Relaxed structures from a DFT study of interstitial F in amorphous In-Ga oxide (In:Ga = 1:1)

They can include metastable forms and reference structures, such as a clean host or a free molecule. Learned potentials proposed many of the starting structures, and made any amorphous part.

A periodic cell (FGa36In36O108, charge -1), relaxed in r2SCAN:
181
Lattice="13.2311 0 0 0 13.2311 0 0 0 13.2311" pbc="T T T"
In 3.043 0.711 0.06
Ga 0.869 3.416 0.057
O 6.704 3.93 0.126
O 8.2 9.514 0.063
O 3.167 11.75 0.074
O 9.021 5.281 0.238
In 11.247 1.141 0.334
O 6.907 6.789 0.308
In 4.823 10.599 0.52
In 10.882 4.544 0.791
O 4.292 8.536 0.813
O 12.609 5.536 0.852
F 10.297 7.677 0.87
O 12.817 2.495 1.002
O 1.872 4.572 1.027
O 9.267 11.779 1.082
Ga 0.221 9.152 1.175
O 1.83 7.537 1.281
Ga 7.523 5.191 1.393
O 4.765 5.632 1.37
O 6.308 11.61 1.486
In 5.983 2.51 1.572
O 11.808 10.074 1.561
O 12.168 13.026 1.579
O 1.975 0.714 1.851
O 9.717 1.328 1.897
Ga 3.425 4.593 2.017
In 5.632 7.441 2.034
In 7.9 10.333 2.029
O 1.531 9.95 2.207
O 4.056 2.892 2.281
Ga 2.973 8.778 2.271
In 0.743 5.994 2.384
O 4.217 0.039 2.54
Ga 10.96 8.576 2.522
In 2.431 11.881 2.603
Ga 9.359 12.858 2.571
O 7.196 3.88 2.733
O 12.848 7.924 2.683
O 3.993 10.39 2.673
In 0.106 1.124 2.754
O 10.368 4.106 2.785
Ga 12.058 11.496 2.761
O 7.246 6.386 2.86
Ga 5.965 12.732 2.927
O 9.338 9.314 3.049
O 6.672 1.24 3.121
Ga 3.256 1.522 3.265
Ga 10.277 2.37 3.334
O 6.615 8.995 3.252
O 10.302 6.958 3.447
O 2.474 5.259 3.453
O 7.893 12.118 3.525
O 0.435 12.161 3.521
O 4.007 7.823 3.596
O 10.633 12.268 3.783
O 1.591 2.17 3.973
O 12.804 5.32 4.015
Ga 10.971 5.396 4.026
O 11.852 1.792 4.127
In 8.454 7.729 4.122
O 11.831 9.902 4.124
Ga 6.688 5.006 4.173
Ga 13.219 8.631 4.405
In 5.063 9.819 4.402
O 4.882 5.036 4.648
Ga 3.415 6.316 4.627
O 5.49 11.957 4.641
O 9.233 1.621 4.673
Ga 7.396 1.816 4.774
O 2.64 12.341 4.772
O 1.478 7.203 4.858
O 4.195 1.545 4.972
O 1.16 9.784 5.231
O 7.687 6.115 5.322
Ga 1.012 11.614 5.352
In 10.906 0.337 5.458
O 6.887 3.469 5.498
Ga 4.16 12.984 5.539
Ga 0.154 6.044 5.626
In 7.461 11.95 5.608
Ga 1.391 2.78 5.657
O 10.518 4.771 5.685
O 12.253 7.665 5.753
In 10.748 10.235 5.802
O 9.262 8.722 5.867
In 4.715 3.374 5.971
O 12.604 12.345 6.005
O 3.928 9.68 6.119
O 6.934 0.662 6.154
O 0.154 4.028 6.33
O 6.757 10.082 6.264
O 9.489 11.935 6.445
O 3.522 6.711 6.451
In 2.261 8.461 6.486
In 8.576 4.776 6.569
O 2.728 3.589 6.67
O 1.423 1.369 6.925
In 11.455 3.371 6.992
O 11.713 1.302 7.215
Ga 8.024 8.948 7.152
O 4.467 12.769 7.343
Ga 0.061 0.201 7.376
O 9.412 3.028 7.351
O 0.481 6.465 7.431
O 1.461 11.623 7.356
Ga 12.53 8.011 7.595
O 11.857 9.908 7.574
In 5.172 9.357 7.688
O 4.669 2.465 7.948
O 6.696 7.997 7.958
In 6.059 0.795 8.144
Ga 2.79 2.11 8.121
O 0.965 8.958 8.108
Ga 3.905 6.293 8.225
In 0.875 4.664 8.349
O 8.679 5.856 8.31
Ga 9.018 11.752 8.309
O 5.497 5.354 8.434
O 8.814 9.872 8.526
Ga 0.154 10.766 8.546
O 7.305 12.303 8.546
O 3.655 8.105 8.715
In 3.071 12.02 8.706
O 7.066 2.553 8.923
O 12.03 4.323 8.861
O 11.313 7.617 8.931
Ga 8.889 2.612 9.018
O 13.062 12.617 9.024
O 2.667 5.361 9.182
O 2.619 0.695 9.374
O 1.662 2.966 9.426
Ga 5.778 3.803 9.389
O 4.907 10.479 9.405
O 10.456 11.688 9.367
In 7.129 6.658 9.519
O 9.464 0.979 9.636
In 10.646 9.544 9.551
In 10.256 5.969 9.653
In 11.425 0.138 10.042
In 1.889 8.654 9.968
O 2.015 10.871 10.098
O 9.623 3.801 10.226
O 12.754 9.827 10.151
O 5.519 0.318 10.262
In 6.398 11.675 10.416
Ga 1.338 1.352 10.647
O 12.69 1.666 10.74
O 6.92 4.835 10.737
O 8.868 7.292 10.704
O 4.746 3.134 10.773
Ga 4.9 9.088 10.843
In 11.778 3.562 10.884
In 2.718 4.138 10.939
O 5.713 7.457 10.88
O 1.373 7.082 11.198
Ga 8.797 0.466 11.319
Ga 5.703 1.676 11.494
O 11.208 5.565 11.474
O 8.159 11.989 11.488
O 3.223 9.028 11.584
O 0.459 4.347 11.697
O 10.528 10.028 11.713
O 7.602 1.784 11.789
O 5.73 10.368 11.893
Ga 1.891 11.395 11.922
O 1.591 13.206 11.861
O 10.482 0.053 11.99
In 8.428 3.767 11.985
Ga 12.351 9.85 11.973
O 3.669 5.555 12.054
O 2.152 2.432 12.21
In 12.944 6.388 12.179
In 5.667 5.611 12.304
O 10.498 2.974 12.669
In 2.876 7.311 12.735
In 8.699 7.587 12.723
Ga 9.216 10.949 12.656
O 0.533 10.61 12.839
O 12.668 8.296 12.92
O 5.048 1.357 13.181

A periodic cell (FGa36In36O108, charge -1), relaxed in HSE06:
181
Lattice="13.2311 0 0 0 13.2311 0 0 0 13.2311" pbc="T T T"
Ga 0.871 3.43 0.049
In 3.033 0.717 0.056
O 6.686 3.926 0.125
O 8.211 9.506 0.065
O 3.18 11.767 0.053
O 8.996 5.27 0.245
In 11.257 1.161 0.339
O 6.89 6.782 0.317
In 4.806 10.607 0.533
In 10.863 4.583 0.789
O 12.605 5.537 0.843
O 4.292 8.542 0.821
F 10.283 7.664 0.874
O 12.85 2.469 0.986
O 1.862 4.564 1.047
O 9.252 11.764 1.079
Ga 0.209 9.156 1.175
O 1.832 7.526 1.27
Ga 7.489 5.189 1.391
O 4.763 5.622 1.385
O 6.294 11.584 1.515
In 5.967 2.514 1.579
O 11.808 10.074 1.579
O 12.173 13.035 1.571
O 1.989 0.699 1.852
O 9.719 1.32 1.885
Ga 3.417 4.593 2.027
In 5.612 7.432 2.044
In 7.893 10.323 2.026
O 1.541 9.954 2.166
O 4.052 2.892 2.298
Ga 2.964 8.771 2.26
In 0.737 5.998 2.378
Ga 10.958 8.581 2.539
O 4.213 0.025 2.564
In 2.43 11.877 2.621
Ga 9.355 12.852 2.554
In 0.12 1.124 2.731
O 7.178 3.879 2.725
O 12.853 7.932 2.69
O 3.974 10.386 2.679
Ga 12.062 11.509 2.749
O 10.388 4.101 2.778
O 7.223 6.38 2.866
Ga 5.962 12.728 2.935
O 9.315 9.286 3.036
O 6.667 1.237 3.115
Ga 3.26 1.512 3.272
Ga 10.278 2.363 3.315
O 6.599 8.987 3.251
O 2.467 5.276 3.452
O 10.305 6.953 3.456
O 0.44 12.15 3.513
O 7.896 12.118 3.521
O 3.992 7.816 3.588
O 10.633 12.269 3.759
O 1.594 2.145 3.983
O 12.807 5.338 4.018
Ga 10.978 5.39 4.025
O 11.853 1.772 4.082
In 8.449 7.705 4.108
O 11.808 9.885 4.136
Ga 6.68 4.984 4.177
Ga 13.208 8.625 4.423
In 5.053 9.815 4.387
Ga 3.417 6.31 4.628
O 5.492 11.94 4.644
O 9.239 1.618 4.658
O 4.88 5.024 4.663
Ga 7.401 1.799 4.774
O 2.64 12.325 4.785
O 1.462 7.212 4.881
O 4.196 1.523 4.978
O 1.155 9.782 5.228
O 7.703 6.083 5.306
In 10.921 0.328 5.415
Ga 1.008 11.61 5.351
O 6.876 3.446 5.486
Ga 4.165 12.965 5.545
Ga 0.149 6.049 5.636
In 7.468 11.938 5.591
Ga 1.391 2.768 5.662
O 10.532 4.769 5.685
O 12.246 7.668 5.773
In 10.72 10.183 5.806
O 9.23 8.7 5.856
In 4.721 3.345 5.959
O 12.624 12.368 5.994
O 3.957 9.633 6.11
O 6.938 0.638 6.151
O 0.163 4.019 6.335
O 6.767 10.102 6.295
O 3.489 6.688 6.446
O 9.489 11.904 6.424
In 2.264 8.467 6.485
In 8.604 4.801 6.578
O 2.745 3.56 6.661
O 1.414 1.37 6.939
In 11.457 3.383 7
O 11.694 1.32 7.151
Ga 8.019 8.953 7.158
Ga 0.025 0.236 7.363
O 9.416 3.069 7.374
O 0.434 6.438 7.447
O 1.46 11.584 7.357
O 4.457 12.754 7.356
Ga 12.527 7.998 7.616
O 11.852 9.905 7.558
In 5.181 9.346 7.694
O 4.68 2.449 7.937
O 6.703 7.987 7.956
In 6.064 0.786 8.148
Ga 2.795 2.125 8.118
O 0.963 8.939 8.113
Ga 3.888 6.282 8.213
O 8.681 5.861 8.325
Ga 9.017 11.75 8.286
In 0.86 4.659 8.362
O 5.478 5.354 8.459
O 8.84 9.874 8.511
Ga 0.13 10.764 8.506
O 7.328 12.332 8.578
O 3.64 8.1 8.667
In 3.016 12.064 8.69
O 7.07 2.547 8.926
O 12.039 4.293 8.866
O 11.291 7.643 8.947
Ga 8.891 2.635 9.034
O 13.045 12.625 8.99
O 2.645 5.373 9.186
O 2.61 0.719 9.375
O 1.68 2.984 9.428
Ga 5.785 3.797 9.391
O 5.015 10.411 9.434
O 10.449 11.717 9.351
In 7.118 6.649 9.518
In 10.661 9.585 9.543
O 9.496 1.02 9.66
In 10.233 6.004 9.683
In 1.945 8.667 9.951
In 11.434 0.139 10.057
O 12.751 9.875 10.129
O 2.083 10.877 10.113
O 5.53 0.319 10.273
O 9.614 3.823 10.25
In 6.409 11.687 10.434
Ga 1.34 1.384 10.652
O 12.692 1.684 10.714
O 6.91 4.828 10.742
O 8.834 7.263 10.738
O 4.746 3.129 10.765
In 11.774 3.577 10.889
In 2.733 4.147 10.935
O 5.739 7.45 10.894
Ga 4.967 9.096 10.883
O 1.362 7.138 11.206
Ga 8.812 0.477 11.319
Ga 5.704 1.678 11.501
O 11.232 5.585 11.456
O 8.176 12.002 11.492
O 3.273 8.996 11.563
O 0.461 4.362 11.697
O 10.541 10.054 11.698
O 7.606 1.788 11.793
O 5.748 10.396 11.932
Ga 1.895 11.42 11.918
O 1.599 13.228 11.853
O 10.499 0.086 11.994
In 8.416 3.769 11.992
Ga 12.364 9.854 11.952
O 3.67 5.564 12.058
O 2.155 2.449 12.203
In 12.953 6.403 12.179
In 5.665 5.614 12.297
O 10.52 3.004 12.684
In 2.872 7.322 12.724
In 8.674 7.58 12.74
Ga 9.215 10.939 12.653
O 0.537 10.618 12.812
O 12.664 8.31 12.916
O 5.031 1.371 13.184
